Relaxed surfaces of Hf3Te3Y2Ca (I4/mmm)

Miller indices refer to the conventional cell with roughly a = 4.4 Å, c = 51.5 Å. A slab's termination, or an adsorbate's site, needn't be the most stable one. Unless it was free, the lattice is the bulk crystal's, which may come from another functional.

A (001) slab (2 Ca, 6 Hf, 6 Te and 4 Y atoms), relaxed in r2SCAN:
18
Lattice="4.3617 0 0 0 4.3617 0 0 0 37.8298" pbc="T T F"
Ca 0 0 7.801
Te 2.181 2.181 7.814
Te 0 0 10.822
Y 2.181 2.181 11.232
Y 0 0 13.829
Te 2.181 2.181 14.398
Hf 2.181 0 16.689
Hf 0 2.181 16.689
Hf 0 0 18.915
Hf 2.181 2.181 18.915
Hf 2.181 0 21.141
Hf 0 2.181 21.141
Te 2.181 2.181 23.432
Y 0 0 24.001
Y 2.181 2.181 26.598
Te 0 0 27.008
Ca 0 0 30.028
Te 2.181 2.181 30.015

A (001) slab with Ca2Te6Y4 beyond the crystal's formula (4 Ca, 6 Hf, 12 Te and 8 Y atoms), relaxed in r2SCAN:
30
Lattice="4.3617 0 0 0 4.3617 0 0 0 57.2539" pbc="T T F"
Te 0 0 7.662
Y 2.181 2.181 8.303
Y 0 0 10.81
Te 2.181 2.181 11.283
Te 0 0 14.165
Ca 2.181 2.181 14.413
Ca 0 0 17.371
Te 2.181 2.181 17.603
Te 0 0 20.487
Y 2.181 2.181 20.98
Y 0 0 23.515
Te 2.181 2.181 24.121
Hf 2.181 0 26.401
Hf 0 2.181 26.401
Hf 0 0 28.627
Hf 2.181 2.181 28.627
Hf 2.181 0 30.853
Hf 0 2.181 30.853
Te 2.181 2.181 33.133
Y 0 0 33.739
Y 2.181 2.181 36.274
Te 0 0 36.767
Te 2.181 2.181 39.65
Ca 0 0 39.883
Ca 2.181 2.181 42.841
Te 0 0 43.089
Te 2.181 2.181 45.971
Y 0 0 46.444
Y 2.181 2.181 48.951
Te 0 0 49.592

A (001) slab with Ca2Te2 beyond the crystal's formula (4 Ca, 6 Hf, 8 Te and 4 Y atoms), relaxed in r2SCAN:
22
Lattice="4.3617 0 0 0 4.3617 0 0 0 44.2273" pbc="T T F"
Te 0 0 7.636
Ca 2.181 2.181 7.954
Ca 0 0 10.845
Te 2.181 2.181 11.111
Te 0 0 13.974
Y 2.181 2.181 14.466
Y 0 0 17.002
Te 2.181 2.181 17.608
Hf 2.181 0 19.887
Hf 0 2.181 19.887
Hf 0 0 22.114
Hf 2.181 2.181 22.114
Hf 2.181 0 24.34
Hf 0 2.181 24.34
Te 2.181 2.181 26.619
Y 0 0 27.225
Y 2.181 2.181 29.761
Te 0 0 30.253
Te 2.181 2.181 33.116
Ca 0 0 33.382
Ca 2.181 2.181 36.274
Te 0 0 36.591
